Relaxed structures from a DFT study of an O vacancy near the interface of amorphous Al2O3 on amorphous In3GaZn2O8

They can include metastable forms and reference structures, such as a clean host or a free molecule. Learned potentials proposed many of the starting structures, and made any amorphous part.

A periodic cell (Al52Ga10In30O157Zn20, charge +2), relaxed in r2SCAN:
269
Lattice="11 0 0 0 11 0 0 0 26.1985" pbc="T T T"
O 0.322 10.047 0.199
O 7.529 9.47 0.261
In 8.229 3.509 0.43
In 2.545 3.766 0.644
O 5.534 7.151 0.629
Zn 6.931 0.239 0.821
Zn 3.593 0.355 0.784
O 9.208 5.187 1.016
Ga 5.726 5.265 1.067
In 3.465 7.456 1.106
In 9.385 9.104 1.1
O 5.974 3.189 1.181
O 1.317 7.718 1.164
O 3.848 5.222 1.43
In 0.082 6.021 1.418
Zn 0.053 2.45 1.616
O 9.19 2.243 1.737
O 3.268 9.683 1.737
O 3.298 2.062 1.909
Zn 1.333 9.708 1.947
O 1.02 4.025 2.264
O 5.859 0.122 2.449
O 9.443 7.493 2.432
O 0.865 0.808 2.55
O 8.857 10.531 2.584
Zn 8.453 5.738 2.725
In 5.324 2.13 2.832
O 6.519 5.641 2.78
O 3.968 7.279 3.168
Ga 2.345 1.545 3.449
Zn 4.141 5.214 3.422
Ga 10.333 0.123 3.503
In 4.316 9.491 3.545
Zn 8.89 2.754 3.555
O 0.582 6.543 3.646
O 0.244 9.46 3.624
O 7.17 1.999 3.956
O 9.452 4.535 4.037
Ga 10.2 7.761 4.134
O 4.712 3.554 4.248
O 6.164 8.96 4.248
In 7.285 10.725 4.156
O 3.609 0.432 4.261
In 0.654 4.476 4.334
Zn 2.34 7.153 4.285
O 10.05 1.514 4.631
In 6.418 6.921 4.581
O 1.777 2.604 4.845
O 2.664 5.322 4.837
O 8.545 7.158 5.042
O 3.003 8.752 5.199
Zn 1.217 9.493 5.337
O 8.848 10.181 5.592
In 6.369 2.904 5.661
O 6.859 5.019 5.701
O 10.86 8.147 5.915
Zn 4.352 0.53 6.042
O 6.415 0.548 6.028
In 3.211 3.854 6.1
In 8.97 5.064 6.071
O 5.226 7.011 6.337
Zn 1.208 1.567 6.434
O 0.112 4.853 6.361
In 9.117 1.061 6.486
O 4.571 2.386 6.645
O 8.201 3.01 6.802
O 1.386 10.664 6.803
In 8.873 8.459 6.861
Zn 0.427 6.616 7.049
In 3.93 8.355 7.115
Zn 5.882 5.508 7.326
O 10.693 1.729 7.563
O 4.335 10.384 7.646
O 2.136 2.864 7.654
O 9.398 6.508 7.668
O 1.836 7.844 7.834
O 4.221 4.727 8.105
O 7.212 8.836 8.083
In 6.445 10.845 8.054
Ga 0.967 9.558 8.172
O 8.355 0.647 8.458
In 3.985 2.605 8.704
O 10.211 9.312 8.798
In 7.818 2.839 8.911
In 0.375 3.034 8.935
O 6.905 4.86 8.929
O 5.946 1.815 8.979
Zn 8.687 5.686 9.251
O 4.393 8.164 9.311
O 9.567 3.961 9.718
Zn 2.423 7.643 9.737
O 1.831 9.77 9.812
In 3.955 10.231 9.9
In 4.957 5.183 10.036
In 6.614 8.286 10.008
O 3.223 1.191 10.059
In 9.292 0.186 10.24
O 1.843 3.678 10.281
Ga 10.192 8.205 10.315
O 6.06 10.337 10.257
O 8.579 7.295 10.428
O 10.834 1.52 10.475
O 0.607 7.082 10.467
Zn 1.439 0.498 10.661
O 4.608 3.31 10.843
O 8.012 1.823 10.931
Zn 6.009 1.658 10.961
O 3.247 6.291 10.958
O 6.092 6.503 11.136
In 1.368 5.374 11.331
Ga 2.97 2.733 11.538
O 10 9.588 11.607
In 9.444 3.073 11.863
Zn 7.99 6.402 12.111
O 3.644 9.494 12.059
In 4.515 7.52 12.156
O 2.017 1.354 12.338
O 10.949 4.393 12.54
O 8.043 4.55 12.553
O 6.266 8.606 12.56
O 5.26 1.2 12.675
Zn 5.486 10.337 12.841
O 2.609 4.185 12.876
O 9.941 1.441 13.283
Ga 9.961 8.925 13.377
O 8.718 7.581 13.485
Ga 0.742 1.211 13.62
In 2.357 9.155 13.647
Al 1.094 4.099 13.822
O 5.391 3.936 13.887
O 0.541 8.044 13.936
Al 7.149 4.307 14.032
O 3.517 7.247 13.957
Zn 3.851 5.111 14.058
Ga 5.704 2.125 14.16
O 7.52 2.589 14.498
In 7.075 8.314 14.507
O 1.231 10.706 14.506
O 1.02 2.647 14.71
O 6.34 10.307 14.672
O 1.225 5.381 14.947
O 9.397 9.922 14.859
O 7.039 5.719 15.054
In 8.971 1.144 15.152
Al 0.63 6.974 15.382
O 3.104 9.331 15.629
O 5.168 1.562 15.866
O 4.014 5.759 15.94
Al 3.667 7.62 15.931
O 5.601 7.698 15.935
Al 6.075 0.044 16.222
Al 1.837 10.459 16.231
O 2.906 3.477 16.349
Al 5.769 5.804 16.284
O 10.187 7.309 16.359
Al 9.755 9.093 16.393
Al 1.214 2.581 16.5
O 1.98 7.066 16.501
O 10.315 2.021 16.564
Al 2.279 5.167 16.574
O 7.766 0.328 16.748
O 8.1 8.408 16.839
O 2.037 1.071 16.859
Al 4.445 2.852 16.938
O 0.302 9.777 16.97
O 5.713 4.145 17.146
O 0.543 4.178 17.174
O 8.802 4.946 17.282
Al 8.771 6.711 17.338
Al 9.793 3.467 17.428
O 5.437 9.891 17.392
Al 6.386 8.325 17.489
O 6.788 6.406 17.78
O 8.01 2.726 17.861
O 4.022 7.75 17.919
Al 7.245 4.263 18.029
O 2.593 10.212 18.203
Al 7.887 1.083 18.356
O 4.211 1.981 18.44
O 2.537 5.254 18.37
Al 4.094 9.417 18.428
Al 2.534 1.09 18.716
Al 0.86 9.611 18.691
O 1.391 2.488 18.838
Al 2.74 6.915 18.838
Al 1.153 4.304 19.043
O 1.365 7.969 19.141
O 6.449 0.514 19.204
O 10.1 3.382 19.225
O 9.323 0.771 19.346
O 8.92 6.771 19.263
O 6.691 8.463 19.258
O 10.174 9.052 19.271
O 0.037 5.664 19.459
O 0.791 0.161 19.61
Al 10.861 1.779 19.587
Al 7.114 6.716 19.604
O 7.485 4.779 19.762
Al 10.751 7.393 19.809
Al 9.416 4.932 19.879
Al 5.065 1.519 19.975
O 4.488 9.366 20.193
Al 6.336 9.952 20.347
Al 9.47 10.276 20.294
O 3.342 0.865 20.401
O 3.418 6.745 20.485
O 5.905 6.359 20.847
O 1.838 4.249 20.861
O 5.894 2.837 20.955
O 7.952 10.104 21.075
O 0.386 1.874 21.317
Al 4.773 7.744 21.296
O 5.546 0.366 21.418
Al 6.028 4.619 21.373
Al 0.912 0.164 21.521
Al 3.754 10.487 21.517
O 9.672 4.76 21.598
Al 2.882 5.488 21.589
O 0.005 7.423 21.563
O 2.04 9.803 21.564
O 10.371 10.375 21.776
O 6.119 8.756 21.989
Al 1.337 3.084 22.085
O 4.298 4.575 22.204
Al 6.472 1.68 22.326
Al 1.628 8.146 22.378
Al 0.006 5.774 22.497
O 3.563 8.217 22.577
O 8.133 2.295 22.693
O 1.784 6.298 22.712
Al 7.499 9.553 22.698
O 7.106 4.853 22.84
O 2.706 2.419 23.038
Al 8.75 4.107 22.987
O 0.519 4.048 23.269
O 3.933 10.903 23.319
O 0.989 0.384 23.46
Al 4.091 3.409 23.536
O 8.916 8.88 23.519
Al 10.386 9.974 23.476
O 6.983 0.077 23.573
O 5.541 2.4 23.69
O 9.753 5.876 23.784
Al 2.612 0.86 23.915
O 0.671 8.752 23.854
O 4.931 6.402 24.091
Al 4.09 7.886 24.213
Al 8.52 1.524 24.279
Al 6.483 5.748 24.265
Al 5.371 10.789 24.371
Al 9.184 7.358 24.467
O 9.79 0.32 24.583
O 9.283 3.361 24.606
O 5.338 9.078 24.818
Al 0.019 3.856 24.942
O 7.487 7.094 24.869
O 3.972 3.392 25.313
O 2.764 8.033 25.345
Al 0.488 0.604 25.381
O 2.305 0.634 25.59
Al 5.654 2.594 25.61
O 6.542 4.579 25.588
Al 0.973 8.382 25.629
O 7.426 1.782 25.668
O 5.154 0.764 25.84
O 0.403 2.337 25.845
O 10.217 7.743 25.834
Al 6.499 8.209 25.849
O 0.984 4.955 25.935

A periodic cell (Al52Ga10In30O157Zn20), relaxed in r2SCAN:
269
Lattice="11 0 0 0 11 0 0 0 26.1985" pbc="T T T"
O 0.372 10.1 0.184
O 7.549 9.449 0.251
In 8.235 3.499 0.396
In 2.539 3.769 0.604
O 5.55 7.117 0.553
Zn 3.58 0.389 0.785
Zn 6.953 0.216 0.852
O 9.254 5.18 0.936
Ga 5.729 5.241 1.038
In 3.495 7.467 1.094
In 9.408 9.135 1.125
O 5.975 3.18 1.155
O 1.355 7.753 1.157
O 3.854 5.223 1.397
In 0.116 6.048 1.428
Zn 0.038 2.492 1.601
O 9.174 2.268 1.74
O 3.284 9.706 1.715
O 3.295 2.093 1.889
Zn 1.35 9.75 1.949
O 1.03 4.041 2.258
O 5.857 0.141 2.445
O 9.448 7.49 2.417
O 0.859 0.848 2.543
O 8.849 10.572 2.565
O 6.546 5.644 2.721
Zn 8.473 5.73 2.658
In 5.32 2.145 2.833
O 3.994 7.292 3.141
Ga 2.34 1.593 3.441
Zn 4.143 5.231 3.399
Ga 10.328 0.159 3.503
In 4.332 9.527 3.532
Zn 8.878 2.783 3.565
O 0.597 6.57 3.615
O 0.226 9.488 3.59
O 7.163 2.021 3.954
O 9.455 4.57 4.001
Ga 10.195 7.764 4.132
O 3.617 0.477 4.228
O 4.716 3.583 4.223
O 6.193 8.97 4.181
In 7.283 10.755 4.181
In 0.659 4.501 4.322
Zn 2.357 7.186 4.272
O 10.042 1.547 4.631
In 6.44 6.935 4.551
O 1.785 2.644 4.843
O 2.67 5.357 4.806
O 8.55 7.192 5.037
O 3.023 8.79 5.163
Zn 1.224 9.513 5.301
O 8.848 10.22 5.6
In 6.354 2.925 5.668
O 6.849 5.044 5.676
O 10.879 8.165 5.881
Zn 4.311 0.567 6.039
O 6.371 0.574 6.013
In 3.204 3.934 6.122
In 8.964 5.092 6.05
O 0.111 4.891 6.329
O 5.247 7.061 6.308
Zn 1.239 1.607 6.44
In 9.136 1.095 6.514
O 4.534 2.427 6.628
O 8.208 3.051 6.785
O 1.417 10.693 6.757
In 8.883 8.502 6.893
Zn 0.42 6.648 7.053
In 3.949 8.385 7.114
Zn 5.901 5.572 7.318
O 10.73 1.726 7.575
O 9.386 6.524 7.64
O 4.316 10.42 7.643
O 2.115 2.941 7.658
O 1.875 7.864 7.797
O 4.221 4.792 8.086
O 7.2 8.918 8.113
Ga 0.972 9.575 8.12
In 6.428 10.922 8.063
O 8.337 0.739 8.479
In 3.957 2.672 8.705
O 10.231 9.224 8.681
O 5.918 1.893 8.942
In 7.806 2.903 8.908
O 6.903 4.93 8.929
In 0.349 3.055 8.958
Zn 8.697 5.75 9.252
O 4.393 8.209 9.358
O 9.564 4.022 9.73
Zn 2.429 7.641 9.708
O 1.788 9.817 9.78
In 3.894 10.285 9.863
In 4.978 5.253 10.03
O 3.159 1.252 10.067
In 6.668 8.428 10.087
O 1.835 3.668 10.306
Ga 10.232 8.243 10.28
O 5.973 10.485 10.302
In 9.113 0.217 10.373
O 0.625 7.064 10.404
O 8.61 7.333 10.45
O 10.717 1.565 10.513
Zn 1.322 0.513 10.651
O 4.6 3.368 10.825
Zn 5.959 1.77 10.957
O 7.926 1.967 10.974
O 3.255 6.305 10.983
O 6.112 6.554 11.196
In 1.375 5.38 11.327
Ga 2.98 2.684 11.531
O 10.128 9.561 11.643
In 9.477 3.097 11.854
Zn 7.966 6.404 12.085
In 4.508 7.603 12.119
O 3.601 9.559 12.07
O 1.95 1.326 12.338
O 6.235 8.781 12.503
O 0.009 4.367 12.572
O 5.143 1.387 12.719
O 8.144 4.601 12.695
Zn 5.378 10.501 12.731
O 2.689 4.104 12.901
O 9.897 1.424 13.32
Ga 9.96 8.841 13.349
O 8.613 7.579 13.519
Ga 0.698 1.157 13.632
In 2.319 9.159 13.629
Al 1.172 4.005 13.816
O 0.562 7.965 13.869
Zn 3.868 5.182 13.999
O 3.543 7.236 13.95
O 5.506 4.099 14.097
Ga 5.696 2.213 14.225
Al 7.284 4.303 14.159
In 7.049 8.588 14.437
O 1.168 10.658 14.546
O 7.529 2.58 14.586
O 6.26 10.487 14.636
O 1.009 2.582 14.744
O 9.354 9.852 14.846
O 1.294 5.295 14.937
In 8.971 1.103 15.189
Al 0.667 6.886 15.285
O 7.332 5.613 15.388
O 3.086 9.297 15.621
O 5.147 1.607 15.921
Al 3.654 7.584 15.91
O 5.628 7.619 15.875
O 3.997 5.722 15.962
O 10.108 7.151 16.073
Al 6.033 0.08 16.254
Al 9.748 8.936 16.33
Al 1.798 10.388 16.251
O 2.869 3.429 16.414
Al 5.728 5.743 16.356
Al 1.177 2.539 16.539
Al 8.508 6.433 16.526
O 1.947 7.035 16.471
O 10.282 2.005 16.625
Al 2.266 5.131 16.587
O 8.063 8.275 16.674
O 7.736 0.297 16.772
O 1.96 1.001 16.899
Al 4.405 2.84 17.014
O 0.267 9.628 16.967
O 5.678 4.12 17.247
O 0.509 4.152 17.196
O 5.427 9.829 17.346
Al 9.775 3.456 17.512
O 8.827 4.974 17.465
Al 6.407 8.259 17.461
O 6.758 6.371 17.831
O 7.989 2.715 17.883
O 3.996 7.699 17.902
Al 7.231 4.256 18.12
O 2.566 10.133 18.204
Al 7.868 1.065 18.373
O 2.505 5.235 18.384
Al 4.089 9.366 18.407
O 4.154 1.913 18.476
Al 2.47 1.017 18.744
Al 0.818 9.527 18.704
O 1.366 2.462 18.857
Al 2.709 6.892 18.863
Al 1.111 4.292 19.061
O 6.419 0.478 19.2
O 1.319 7.909 19.186
O 6.755 8.48 19.21
O 10.077 3.364 19.303
O 10.136 8.999 19.301
O 9.306 0.746 19.36
O 10.998 5.64 19.479
O 0.775 0.12 19.593
Al 10.839 1.758 19.609
Al 7.181 6.752 19.658
O 7.446 4.678 19.844
Al 10.661 7.342 19.92
Al 5.016 1.443 19.994
Al 9.396 4.955 20.01
O 8.892 6.735 19.959
O 4.504 9.303 20.169
Al 6.344 9.908 20.34
Al 9.46 10.247 20.306
O 3.305 0.769 20.43
O 3.411 6.724 20.499
O 5.892 6.329 20.808
O 1.829 4.236 20.872
O 5.867 2.756 20.951
O 7.945 10.124 21.095
O 0.398 1.837 21.326
Al 6.064 4.575 21.296
Al 4.794 7.693 21.29
O 5.52 0.284 21.424
Al 0.927 0.129 21.515
Al 3.741 10.368 21.549
Al 2.912 5.447 21.593
O 0.088 7.359 21.645
O 2.016 9.743 21.559
O 9.737 4.653 21.719
O 10.379 10.35 21.78
O 6.164 8.697 21.952
Al 1.359 3.046 22.09
O 4.333 4.526 22.166
Al 6.442 1.598 22.303
Al 1.653 8.101 22.401
O 8.121 2.161 22.64
Al 0.103 5.713 22.579
O 3.614 8.273 22.557
Al 7.524 9.497 22.698
O 7.126 4.777 22.795
O 1.895 6.271 22.77
Al 8.685 3.89 22.902
O 2.758 2.367 22.98
O 0.64 4.02 23.312
O 3.932 10.859 23.348
O 1.004 0.364 23.458
Al 4.121 3.369 23.501
O 8.957 8.843 23.516
Al 10.423 9.957 23.485
O 6.998 0.026 23.585
O 5.559 2.341 23.678
Al 2.625 0.852 23.91
O 0.709 8.745 23.871
O 10.021 5.868 23.982
O 4.997 6.412 23.977
Al 6.526 5.713 24.213
Al 4.133 7.874 24.192
Al 8.479 1.429 24.267
Al 5.38 10.762 24.387
O 9.246 3.335 24.532
Al 9.271 7.337 24.498
O 9.799 0.299 24.577
O 7.552 7.046 24.833
O 5.397 9.046 24.788
Al 10.946 4.009 24.927
O 3.99 3.388 25.274
O 2.811 8.044 25.326
Al 0.482 0.675 25.38
O 6.548 4.55 25.542
O 2.3 0.752 25.591
Al 5.655 2.57 25.601
Al 1.011 8.418 25.643
O 7.428 1.747 25.666
O 5.152 0.745 25.838
O 0.332 2.415 25.824
Al 6.557 8.171 25.816
O 1.019 5.003 25.946
O 10.242 7.814 25.873

A periodic cell (Al52Ga10In30O157Zn20, charge +2), relaxed in r2SCAN:
269
Lattice="11 0 0 0 11 0 0 0 26.1985" pbc="T T T"
O 0.312 10.052 0.198
O 7.521 9.468 0.259
In 8.21 3.502 0.43
O 5.519 7.148 0.613
In 2.537 3.761 0.662
Zn 6.911 0.238 0.808
Zn 3.562 0.356 0.769
O 9.203 5.174 1.012
Ga 5.716 5.268 1.06
In 3.448 7.455 1.107
In 9.379 9.102 1.099
O 5.952 3.191 1.173
O 1.3 7.724 1.159
O 3.84 5.222 1.434
In 0.074 6.019 1.431
Zn 0.036 2.42 1.648
O 9.168 2.233 1.733
O 3.261 9.686 1.732
O 3.29 2.05 1.91
Zn 1.324 9.711 1.949
O 1.017 3.992 2.278
O 5.863 0.114 2.446
O 9.45 7.479 2.42
O 0.863 0.786 2.577
O 8.866 10.518 2.592
Zn 8.448 5.725 2.722
In 5.317 2.12 2.829
O 6.513 5.646 2.773
O 3.968 7.283 3.159
Zn 4.155 5.216 3.427
Ga 10.328 0.095 3.545
Ga 2.348 1.534 3.458
In 4.325 9.492 3.532
Zn 8.889 2.751 3.551
O 0.596 6.525 3.632
O 0.25 9.439 3.628
O 7.167 1.994 3.947
O 9.456 4.531 4.035
Ga 10.215 7.742 4.122
O 4.719 3.551 4.248
In 7.293 10.723 4.151
O 3.637 0.438 4.26
In 0.665 4.462 4.338
Zn 2.35 7.145 4.288
O 6.168 8.962 4.256
O 10.053 1.525 4.629
In 6.433 6.923 4.585
O 2.674 5.315 4.84
O 1.793 2.594 4.857
O 8.561 7.157 5.03
O 3.014 8.755 5.189
Zn 1.226 9.482 5.34
O 8.897 10.189 5.561
In 6.38 2.907 5.653
O 6.876 5.018 5.695
O 10.887 8.117 5.899
Zn 4.38 0.527 6.043
O 6.451 0.547 6.035
In 3.222 3.848 6.108
In 8.985 5.059 6.071
O 5.21 6.982 6.315
Zn 1.222 1.56 6.444
O 0.127 4.842 6.359
In 9.124 1.063 6.487
O 4.593 2.382 6.651
O 8.203 3.007 6.807
In 8.921 8.459 6.84
O 1.4 10.658 6.803
Zn 0.447 6.601 7.06
In 3.943 8.353 7.099
Zn 5.888 5.496 7.318
O 10.699 1.746 7.555
O 2.154 2.847 7.667
O 9.411 6.495 7.663
O 4.359 10.386 7.651
O 1.858 7.834 7.828
O 7.213 8.819 7.987
O 4.226 4.714 8.102
In 6.469 10.836 8.059
Ga 0.997 9.546 8.174
O 8.375 0.641 8.468
In 4 2.586 8.709
O 10.233 9.276 8.743
In 7.825 2.836 8.913
O 6.909 4.856 8.923
O 5.956 1.788 9.008
In 0.388 3.021 8.951
Zn 8.706 5.669 9.251
O 4.406 8.136 9.262
O 9.578 3.95 9.729
Zn 2.445 7.637 9.74
O 1.864 9.759 9.815
In 6.625 8.212 9.882
In 4.002 10.219 9.908
In 4.941 5.195 10.028
O 3.244 1.18 10.086
In 9.28 0.203 10.271
O 1.853 3.682 10.291
Ga 10.199 8.19 10.27
O 6.123 10.24 10.253
O 0.61 7.054 10.421
O 8.585 7.288 10.403
O 10.852 1.506 10.476
Zn 1.453 0.482 10.672
O 4.613 3.318 10.842
O 8.017 1.846 10.945
Zn 6.013 1.745 10.994
O 3.264 6.308 10.994
O 6.103 6.518 11.096
In 1.383 5.382 11.345
Ga 2.975 2.722 11.54
O 10.013 9.593 11.547
In 9.44 3.099 11.888
O 3.757 9.494 12.019
Zn 7.987 6.452 12.136
In 4.586 7.518 12.197
O 2.007 1.356 12.363
O 8.036 4.571 12.546
O 10.976 4.389 12.564
O 5.304 1.151 12.667
O 6.343 8.513 12.705
Zn 5.683 10.303 12.815
O 2.638 4.154 12.885
O 9.936 1.432 13.293
Ga 10.023 8.939 13.316
O 8.833 7.565 13.48
In 2.483 9.279 13.615
Ga 0.734 1.218 13.657
O 0.675 8.098 13.748
O 5.385 3.885 13.839
Al 1.132 4.069 13.832
Al 7.131 4.295 14.02
Zn 3.913 5.126 14.019
O 3.538 7.276 13.97
Ga 5.718 2.081 14.166
O 7.527 2.58 14.499
O 1.272 10.721 14.517
In 7.218 8.293 14.623
O 6.478 10.378 14.657
O 0.957 2.658 14.774
O 9.523 9.896 14.834
O 1.323 5.381 14.921
O 6.992 5.706 15.021
In 8.935 1.06 15.136
Al 0.836 7.046 15.152
O 3.17 9.384 15.62
O 5.115 1.544 15.861
O 4.06 5.765 15.918
Al 3.746 7.672 15.936
O 5.633 7.698 15.984
Al 6.072 0.032 16.215
O 10.39 7.194 16.215
Al 1.844 10.443 16.246
Al 5.806 5.84 16.323
O 2.827 3.507 16.437
O 2.042 7.12 16.412
Al 9.779 8.95 16.357
Al 2.418 5.255 16.524
O 10.25 2.002 16.65
Al 1.131 2.598 16.576
O 8.091 8.561 16.664
O 7.719 0.441 16.773
O 1.976 1.069 16.863
Al 4.415 2.849 16.936
O 0.309 9.699 16.953
O 5.681 4.133 17.126
O 0.304 4.327 17.11
Al 10.294 5.816 17.299
O 8.794 4.938 17.375
O 5.472 9.859 17.38
Al 9.529 3.306 17.549
Al 6.548 8.296 17.491
O 6.636 6.353 17.934
O 3.94 7.753 17.931
O 7.862 2.793 18.008
Al 7.153 4.436 18.083
O 2.589 10.2 18.197
O 2.359 5.333 18.347
Al 7.79 1.114 18.395
O 4.15 1.988 18.445
Al 4.118 9.412 18.399
Al 2.484 1.082 18.692
O 1.314 2.558 18.706
Al 0.819 9.605 18.679
Al 2.665 6.977 18.875
Al 1.023 4.34 19.047
O 10.77 5.832 19.066
O 6.374 0.517 19.223
O 1.246 7.965 19.169
O 10.11 3.465 19.288
O 6.757 8.529 19.259
O 10.089 9.1 19.268
O 9.273 0.843 19.358
O 0.776 0.202 19.549
Al 10.829 1.804 19.577
Al 7.115 6.797 19.685
O 7.418 4.744 19.854
Al 10.557 7.484 19.929
Al 5.002 1.532 19.987
Al 9.252 4.997 20.034
O 8.834 6.799 20.072
O 4.478 9.369 20.183
Al 9.405 10.335 20.291
O 3.27 0.881 20.407
Al 6.311 9.969 20.356
O 3.337 6.782 20.509
O 1.655 4.376 20.849
O 5.833 6.38 20.854
O 5.845 2.836 20.963
O 7.91 10.211 21.111
O 0.408 1.889 21.274
Al 6.024 4.634 21.337
Al 4.746 7.761 21.296
O 5.484 0.377 21.431
Al 0.924 0.172 21.485
O 2.026 9.792 21.537
Al 3.733 10.492 21.512
Al 2.848 5.516 21.612
O 0.112 7.341 21.585
O 9.787 4.651 21.651
O 10.376 10.381 21.734
O 6.112 8.772 21.973
Al 1.297 3.112 22.087
O 4.248 4.565 22.166
Al 6.435 1.69 22.324
Al 1.655 8.136 22.396
Al 0.059 5.742 22.585
O 3.563 8.243 22.59
O 8.104 2.292 22.696
Al 7.482 9.566 22.702
O 7.108 4.857 22.819
O 1.832 6.287 22.828
O 2.692 2.43 22.993
Al 8.743 4.093 23.001
O 0.57 4.043 23.345
O 3.899 10.904 23.322
O 0.968 0.399 23.425
Al 10.392 9.992 23.445
Al 4.064 3.425 23.526
O 8.92 8.892 23.487
O 6.955 0.082 23.588
O 5.516 2.417 23.69
O 9.742 5.878 23.79
O 0.671 8.769 23.844
Al 2.586 0.88 23.894
O 4.919 6.385 24.069
Al 6.48 5.748 24.247
Al 4.08 7.869 24.221
Al 8.485 1.504 24.274
Al 9.173 7.373 24.448
Al 5.337 10.784 24.37
O 9.778 0.32 24.566
O 9.277 3.35 24.608
O 7.474 7.107 24.846
O 5.324 9.072 24.814
Al 0.005 3.837 24.991
O 3.94 3.392 25.306
O 2.752 8.032 25.346
Al 0.466 0.602 25.383
O 2.282 0.644 25.568
Al 5.628 2.595 25.602
O 6.534 4.583 25.579
Al 0.959 8.388 25.625
O 7.403 1.78 25.666
O 5.13 0.764 25.836
O 10.202 7.758 25.816
Al 6.491 8.21 25.844
O 0.377 2.321 25.877
O 0.968 4.949 25.967
